Relaxed structures from a DFT study of N on O's site in amorphous Ga-Zn oxide (Ga:Zn = 2:1)

They can include metastable forms and reference structures, such as a clean host or a free molecule. Learned potentials proposed many of the starting structures, and made any amorphous part.

A periodic cell (Ga48NO95Zn24, charge -1), relaxed in r2SCAN:
168
Lattice="12.7739 0 0 0 12.7739 0 0 0 12.7739" pbc="T T T"
Ga 8.976 1.657 0.112
Ga 0.802 4.511 0.186
O 7.094 4.891 0.334
N 5.657 9.81 0.275
Ga 4.818 11.543 0.411
Ga 9.166 11.517 0.527
O 2.956 11.566 0.527
Ga 3.529 5.484 0.588
Ga 4.304 8.481 0.76
O 10.773 7.918 0.86
Zn 3.514 2.811 0.957
Ga 2.041 10.01 1.018
O 0.17 10.081 1.056
O 9.885 0.309 1.249
O 12.718 0.816 1.194
Ga 11.456 6.258 1.243
Zn 1.756 0.121 1.379
O 7.947 2.433 1.52
O 2.179 4.454 1.496
Zn 8.288 6.032 1.69
O 7.964 10.861 1.744
Ga 6.585 3.765 1.753
Ga 6.852 9.332 1.791
O 5.526 12.503 1.806
O 3.016 1.356 1.909
O 12.575 3.897 1.862
O 10.05 5.212 1.945
O 8.17 7.97 1.91
O 5.486 8.152 2.296
O 3.017 8.909 2.267
Ga 11.319 0.745 2.351
O 5.114 2.957 2.402
O 4.204 5.787 2.417
Ga 9.82 8.544 2.358
O 10.544 10.194 2.392
O 12.697 6.587 2.519
Ga 12.4 10.694 2.788
O 1.415 11.479 2.781
Ga 11.048 3.945 2.897
Zn 4.574 1.068 2.975
O 7.08 5.135 2.966
O 10.421 2.215 3.104
Ga 1.081 4.575 3.107
Ga 6.68 11.948 3.111
Ga 8.594 1.805 3.168
Zn 3.028 7.147 3.218
Zn 5.931 6.728 3.539
O 8.269 0.042 3.608
Zn 4.082 4.218 3.59
O 11.535 12.202 3.578
Zn 4.489 9.388 3.715
O 6.333 10.203 3.658
Zn 9.638 11.41 3.677
O 10.299 7.561 3.901
O 2.312 3.445 3.977
Ga 12.198 7.505 3.995
O 0.039 9.303 4.014
O 1.777 6.041 4.12
Ga 2.211 11.923 4.342
O 12.045 4.346 4.398
O 5.622 0.186 4.453
O 7.755 2.535 4.586
O 4.381 7.553 4.731
Zn 7.245 4.361 4.783
O 7.337 7.57 4.801
O 2.893 0.766 4.857
O 3.482 10.652 4.865
O 5.284 4.375 5.172
Ga 9.005 6.965 5.165
Zn 7.321 9.475 5.187
O 9.048 10.386 5.204
Ga 2.032 2.38 5.395
Zn 7.141 0.927 5.49
O 8.895 5.154 5.506
O 0.841 11.681 5.592
Ga 0.279 9.918 5.745
O 0.275 1.874 5.821
Ga 1.214 5.957 5.835
O 12.599 7.185 5.765
Zn 4.388 0.293 6.08
Ga 12.033 3.553 6.089
Ga 12.692 0.214 6.506
O 0.998 4.296 6.493
Ga 4.223 7.19 6.495
O 10.311 2.79 6.607
Ga 4.955 3.262 6.564
O 11.518 9.871 6.647
Ga 10.059 11.001 6.609
O 10.899 12.673 6.628
Ga 3.303 10.275 6.662
O 8.316 12.75 6.706
O 3.209 2.742 6.801
O 9.554 7.689 6.798
O 1.687 9.361 6.795
O 5.718 1.533 6.887
O 2.491 6.655 7.004
Zn 11.412 7.947 7.148
Ga 9.503 4.489 7.15
Ga 9.593 1.189 7.289
O 6.885 9.632 7.262
O 11.327 4.949 7.41
O 4.212 8.875 7.385
O 3.455 11.926 7.445
O 5.555 6.746 7.733
Ga 8.507 8.74 7.839
O 5.874 3.846 8.014
Zn 7.496 11.509 7.994
Zn 2.178 3.805 8.067
Ga 1.727 8.023 8.089
O 9.224 10.413 8.222
O 8.3 2.379 8.322
O 0.475 12.717 8.274
O 8.456 5.234 8.436
Ga 6.654 5.425 8.502
Ga 5.777 8.535 8.451
Ga 6.484 1.951 8.615
O 12.697 8.189 8.602
O 0.568 3.032 8.846
Ga 2.205 12.163 8.834
Ga 12.108 4.344 8.99
O 10.264 0.902 9.106
O 7.562 7.799 9.094
O 6.796 0.081 9.184
Ga 11.798 12.74 9.541
O 3.015 4.636 9.582
O 2.059 10.475 9.565
O 2.469 7.613 9.694
Ga 9.44 2.425 9.785
O 11.46 10.992 9.776
O 2.675 0.785 9.908
O 0.117 5.809 9.873
Zn 0.254 9.971 9.886
O 10.723 3.69 9.986
O 10.198 7.988 10.025
O 5.462 2.294 10.126
O 5.17 9.124 10.085
Ga 11.966 7.405 10.179
Zn 1.231 2.008 10.31
Zn 9.757 10.226 10.299
O 6.319 5.192 10.414
Ga 2.018 5.957 10.376
Zn 4.563 3.955 10.539
Ga 8.655 7.127 10.507
Zn 4.406 0.805 10.565
Zn 3.233 9.206 10.61
O 7.729 10.539 10.662
Ga 7.08 12.277 10.9
O 12.581 0.727 10.981
O 8.307 2.644 11.268
O 12.59 8.672 11.349
Ga 7.674 4.354 11.398
O 9.081 5.544 11.362
Ga 6.485 9.361 11.393
O 5.367 12.342 11.599
Zn 10.63 4.381 11.806
O 7.445 7.801 11.765
O 0.824 2.938 12.019
O 8.359 0.044 12.1
Zn 6.159 6.411 12.084
O 1.992 5.772 12.166
O 10.191 10.4 12.272
O 2.812 9 12.449
Ga 12.249 1.75 12.462
O 4.309 3.987 12.497
O 12.02 5.506 12.467
O 10.602 2.566 12.632
O 4.471 6.891 12.609
Ga 11.619 9.337 12.757

A periodic cell (Ga48NO95Zn24, charge -1), relaxed in HSE06:
168
Lattice="12.7739 0 0 0 12.7739 0 0 0 12.7739" pbc="T T T"
Ga 11.618 9.34 0
Ga 8.974 1.657 0.106
Ga 0.801 4.51 0.189
O 7.098 4.886 0.325
N 5.658 9.804 0.272
Ga 4.816 11.532 0.41
O 2.959 11.546 0.544
Ga 9.157 11.523 0.521
Ga 3.529 5.479 0.582
Ga 4.309 8.478 0.761
O 10.774 7.917 0.862
Zn 3.501 2.825 0.969
Ga 2.044 9.991 1.009
O 0.177 10.076 1.066
O 9.883 0.309 1.24
O 12.717 0.823 1.193
Ga 11.465 6.262 1.256
Zn 1.756 0.11 1.394
O 7.949 2.432 1.513
O 2.182 4.444 1.49
Ga 6.593 3.766 1.743
Zn 8.296 6.027 1.693
O 7.969 10.848 1.736
Ga 6.853 9.329 1.785
O 5.543 12.486 1.796
O 3.036 1.336 1.889
O 12.584 3.917 1.876
O 8.172 7.969 1.904
O 10.064 5.219 1.961
Ga 11.316 0.742 2.34
O 5.486 8.159 2.298
O 3.019 8.902 2.26
O 5.123 2.962 2.388
O 4.194 5.783 2.409
Ga 9.818 8.541 2.354
O 10.554 10.181 2.403
O 12.693 6.622 2.525
Ga 12.404 10.694 2.796
O 1.406 11.488 2.8
Zn 4.604 1.067 2.939
Ga 11.056 3.945 2.904
O 7.076 5.135 2.955
O 10.423 2.217 3.082
Ga 1.099 4.555 3.111
Ga 6.682 11.941 3.111
Ga 8.602 1.796 3.151
Zn 3.029 7.138 3.22
Zn 5.938 6.742 3.54
O 8.268 0.038 3.587
Zn 4.097 4.217 3.59
O 11.53 12.203 3.563
Zn 4.484 9.39 3.716
O 6.334 10.203 3.657
Zn 9.643 11.408 3.677
O 10.293 7.57 3.904
O 2.322 3.431 3.98
Ga 12.187 7.524 3.997
O 0.036 9.313 4.031
O 1.774 6.023 4.113
O 5.624 0.185 4.444
O 12.046 4.328 4.405
Ga 2.202 11.922 4.357
O 7.771 2.528 4.566
O 4.378 7.55 4.734
Zn 7.259 4.35 4.765
O 7.346 7.577 4.8
O 2.879 0.759 4.877
O 3.471 10.651 4.876
O 5.299 4.355 5.169
Ga 9.006 6.969 5.169
Zn 7.332 9.482 5.184
O 9.053 10.404 5.217
Ga 2.034 2.376 5.401
Zn 7.137 0.937 5.478
O 8.897 5.163 5.504
O 0.832 11.686 5.604
O 0.28 1.878 5.841
Ga 1.21 5.956 5.824
O 12.6 7.183 5.757
Ga 0.283 9.925 5.755
Zn 4.384 0.294 6.077
Ga 12.035 3.552 6.095
Ga 12.688 0.219 6.517
O 0.994 4.305 6.495
Ga 4.219 7.202 6.498
O 10.309 2.792 6.613
Ga 4.957 3.262 6.566
Ga 10.07 10.997 6.62
O 10.898 12.671 6.639
O 11.522 9.87 6.65
Ga 3.3 10.276 6.67
O 8.311 12.771 6.706
O 3.21 2.759 6.796
O 9.55 7.7 6.797
O 1.686 9.366 6.81
O 5.713 1.535 6.884
O 2.483 6.67 6.988
Ga 9.508 4.493 7.139
Zn 11.413 7.949 7.138
Ga 9.592 1.193 7.293
O 6.89 9.631 7.266
O 11.328 4.939 7.413
O 4.224 8.882 7.376
O 3.45 11.922 7.451
O 5.554 6.747 7.73
Ga 8.505 8.745 7.841
O 5.871 3.845 8.012
Zn 7.505 11.519 7.987
Zn 2.175 3.811 8.066
Ga 1.711 8.015 8.085
O 9.223 10.414 8.222
O 8.295 2.369 8.334
O 0.472 12.723 8.28
O 8.446 5.224 8.412
Ga 5.783 8.533 8.446
Ga 6.65 5.42 8.494
Ga 6.483 1.943 8.612
O 12.688 8.187 8.604
Ga 2.2 12.163 8.838
O 0.572 3.051 8.863
Ga 12.105 4.352 8.996
O 10.271 0.917 9.104
O 7.568 7.796 9.089
O 6.791 0.073 9.191
Ga 11.794 12.747 9.542
O 3.011 4.65 9.582
O 2.051 10.484 9.575
O 2.453 7.609 9.686
Ga 9.44 2.432 9.782
O 11.457 11.005 9.782
O 2.671 0.774 9.917
O 0.103 5.819 9.883
Zn 0.247 9.978 9.897
O 10.719 3.697 9.983
O 10.193 7.989 10.038
O 5.449 2.287 10.108
O 5.176 9.119 10.078
Ga 11.961 7.417 10.182
Zn 1.225 2.003 10.315
Zn 9.763 10.221 10.311
O 6.324 5.184 10.406
Ga 2.008 5.958 10.38
Zn 4.561 3.954 10.532
Ga 8.65 7.13 10.509
Zn 4.409 0.795 10.559
Zn 3.232 9.2 10.599
O 7.728 10.537 10.678
Ga 7.075 12.27 10.904
O 12.572 0.731 10.981
O 8.313 2.652 11.265
O 9.077 5.544 11.348
Ga 7.677 4.355 11.393
O 12.575 8.681 11.354
Ga 6.481 9.356 11.39
O 5.364 12.333 11.601
Zn 10.63 4.383 11.804
O 7.432 7.794 11.754
O 0.817 2.937 12.027
O 8.352 0.048 12.1
Zn 6.15 6.4 12.069
O 1.989 5.767 12.168
O 10.199 10.409 12.285
O 2.823 8.996 12.444
Ga 12.247 1.749 12.462
O 4.302 3.989 12.49
O 12.018 5.496 12.488
O 10.6 2.559 12.621
O 4.473 6.887 12.62

A periodic cell (Ga48O96Zn24), relaxed in r2SCAN:
168
Lattice="12.7739 0 0 0 12.7739 0 0 0 12.7739" pbc="T T T"
Ga 8.984 1.654 0.087
Ga 0.814 4.504 0.166
O 5.569 9.833 0.164
O 7.103 4.877 0.32
Ga 4.742 11.603 0.369
Ga 9.172 11.501 0.487
O 2.909 11.572 0.462
Ga 3.529 5.491 0.555
Ga 4.261 8.45 0.755
Zn 3.52 2.823 0.933
O 10.815 7.909 0.872
Ga 2.023 10.031 1.046
O 0.154 10.059 1.052
O 9.873 0.287 1.231
O 12.703 0.804 1.171
Ga 11.484 6.236 1.236
Zn 1.73 0.135 1.356
O 7.934 2.41 1.491
O 2.194 4.467 1.48
O 7.834 10.857 1.562
Ga 6.58 3.746 1.732
Zn 8.314 5.991 1.683
O 3.036 1.335 1.837
O 12.586 3.883 1.838
O 5.427 12.4 1.841
O 10.073 5.198 1.936
O 8.227 7.936 1.931
Ga 6.951 9.292 1.887
O 5.531 8.184 2.163
Ga 11.307 0.73 2.326
O 3.046 8.918 2.271
O 5.105 2.95 2.392
O 4.22 5.826 2.39
Ga 9.878 8.519 2.375
O 10.488 10.216 2.387
O 12.728 6.557 2.516
O 1.428 11.445 2.74
Ga 12.379 10.681 2.772
Ga 11.06 3.916 2.878
O 7.07 5.127 2.941
Zn 4.531 1.067 2.993
Ga 8.584 1.777 3.135
O 10.412 2.194 3.084
Ga 1.079 4.575 3.089
Ga 6.648 11.938 3.116
Zn 3.014 7.149 3.22
O 8.262 -0.001 3.545
Zn 5.925 6.728 3.479
Zn 4.083 4.235 3.565
O 6.381 10.165 3.649
O 11.553 12.199 3.566
Zn 4.501 9.407 3.717
Zn 9.673 11.431 3.736
O 2.32 3.435 3.941
O 10.329 7.54 3.916
Ga 12.226 7.473 3.994
O 0.026 9.289 3.994
O 1.801 6.024 4.12
Ga 2.212 11.91 4.31
O 5.624 0.176 4.442
O 12.06 4.329 4.375
O 7.739 2.517 4.543
O 4.416 7.575 4.683
O 7.345 7.57 4.747
O 2.904 0.762 4.796
Zn 7.243 4.349 4.758
O 3.493 10.657 4.85
O 5.279 4.388 5.157
Ga 9.002 6.951 5.155
Zn 7.349 9.456 5.221
O 9.063 10.382 5.227
Ga 2.03 2.376 5.361
Zn 7.13 0.938 5.485
O 8.887 5.142 5.489
O 0.846 11.667 5.561
Ga 0.286 9.902 5.727
O 0.278 1.859 5.791
Ga 1.24 5.936 5.835
O 12.63 7.17 5.763
Zn 4.369 0.311 6.076
Ga 12.037 3.539 6.068
Ga 12.698 0.202 6.482
Ga 4.949 3.27 6.547
O 1.011 4.271 6.475
Ga 4.253 7.193 6.455
O 10.313 2.779 6.579
O 11.536 9.842 6.649
Ga 3.304 10.278 6.648
Ga 10.088 10.972 6.634
O 10.903 12.654 6.611
O 8.31 12.757 6.683
O 3.212 2.708 6.771
O 9.545 7.681 6.794
O 1.699 9.347 6.771
O 5.716 1.54 6.869
O 2.528 6.651 6.977
Ga 9.503 4.476 7.131
Zn 11.415 7.912 7.129
Ga 9.599 1.181 7.265
O 4.231 8.877 7.347
O 6.902 9.618 7.264
O 11.331 4.935 7.386
O 3.451 11.928 7.426
O 5.585 6.753 7.702
Ga 8.519 8.722 7.866
O 5.855 3.846 8.01
Zn 7.503 11.513 7.963
Zn 2.181 3.761 8.052
Ga 1.737 8.007 8.063
O 9.224 10.406 8.237
O 0.48 12.709 8.25
O 8.302 2.379 8.3
O 8.457 5.233 8.413
Ga 5.771 8.533 8.433
Ga 6.659 5.417 8.487
Ga 6.489 1.953 8.595
O 12.703 8.169 8.582
O 0.563 3.011 8.83
Ga 2.203 12.155 8.819
Ga 12.109 4.33 8.969
O 10.269 0.902 9.081
O 7.559 7.824 9.144
O 6.785 0.07 9.163
O 2.06 10.46 9.537
Ga 11.806 12.746 9.519
O 3.017 4.607 9.562
O 2.477 7.596 9.671
O 11.468 10.996 9.748
Ga 9.445 2.424 9.76
Zn 0.248 9.958 9.837
O 2.682 0.769 9.896
O 0.122 5.793 9.852
O 10.716 3.698 9.971
O 10.201 7.99 10.037
O 5.485 2.285 10.124
O 5.145 9.122 10.071
Ga 11.975 7.389 10.163
Zn 1.242 2 10.298
Ga 2.021 5.935 10.345
Zn 9.78 10.219 10.284
O 6.328 5.196 10.402
Zn 4.422 0.795 10.52
Zn 4.575 3.948 10.517
Ga 8.654 7.151 10.552
Zn 3.193 9.192 10.602
O 7.725 10.54 10.69
Ga 7.096 12.289 10.879
O 12.584 0.727 10.963
O 8.318 2.646 11.247
O 12.612 8.662 11.321
Ga 6.487 9.34 11.317
Ga 7.684 4.35 11.377
O 9.079 5.56 11.376
O 5.374 12.317 11.577
Zn 10.635 4.382 11.792
O 7.42 7.824 11.82
O 0.843 2.926 12.009
O 8.388 0.049 12.056
O 1.998 5.77 12.14
Zn 6.162 6.378 12.095
O 10.201 10.376 12.249
Ga 12.252 1.752 12.44
O 12.032 5.501 12.448
O 4.332 4.004 12.482
O 2.824 9.03 12.464
O 10.607 2.568 12.626
O 4.466 6.908 12.559
Ga 11.632 9.314 12.723
